Relaxed structures from a DFT study of the gas-phase reaction MoOCl4 + Si(O)(OSiH3)2 → MoO(OSiCl(OSiH3)2)Cl3; second reactant: a molecular model of a silanone, surface modeled: silica

They can include metastable forms and fragments. Learned potentials proposed many of the starting structures.

A free molecule (4 Cl, 6 H, 1 Mo, 4 O and 3 Si atoms, singlet), relaxed in ωB97X-D3(BJ):
18
pbc="F F F"
Mo 1.466 -0.683 1.864
Cl 2.544 -1.845 0.192
Cl 1.275 -2.682 2.929
Cl -0.329 -0.002 3.139
O 2.708 0.064 2.608
O 0.891 0.499 0.563
Si -0.36 0.186 -0.469
Cl -0.985 -1.682 0.101
O -1.522 1.256 -0.264
Si -2.585 1.857 0.856
H -3.58 2.66 0.109
H -3.248 0.733 1.557
H -1.85 2.712 1.815
O 0.158 0.168 -1.975
Si 1.15 -0.644 -3.025
H 0.989 -2.102 -2.823
H 2.552 -0.233 -2.786
H 0.727 -0.262 -4.391

The reactants' complex (4 Cl, 6 H, 1 Mo, 4 O and 3 Si atoms, singlet), relaxed in ωB97X-D3(BJ):
18
pbc="F F F"
Mo -2.428 -0.268 0.868
Cl -2.253 -0.715 3.046
Cl -1.671 -2.288 0.199
Cl -1.855 0.376 -1.474
Cl -2.508 1.968 1.148
O -4.01 -0.51 0.554
O 0.717 2.105 -0.929
Si 0.243 0.677 -0.746
O -0.19 0.181 0.818
Si 0.802 0.552 2.134
H 0.187 1.66 2.893
H 2.128 0.909 1.592
H 0.88 -0.671 2.962
O 0.947 -0.626 -1.395
Si 2.021 -0.787 -2.645
H 3.32 -0.171 -2.285
H 2.196 -2.241 -2.871
H 1.473 -0.149 -3.867
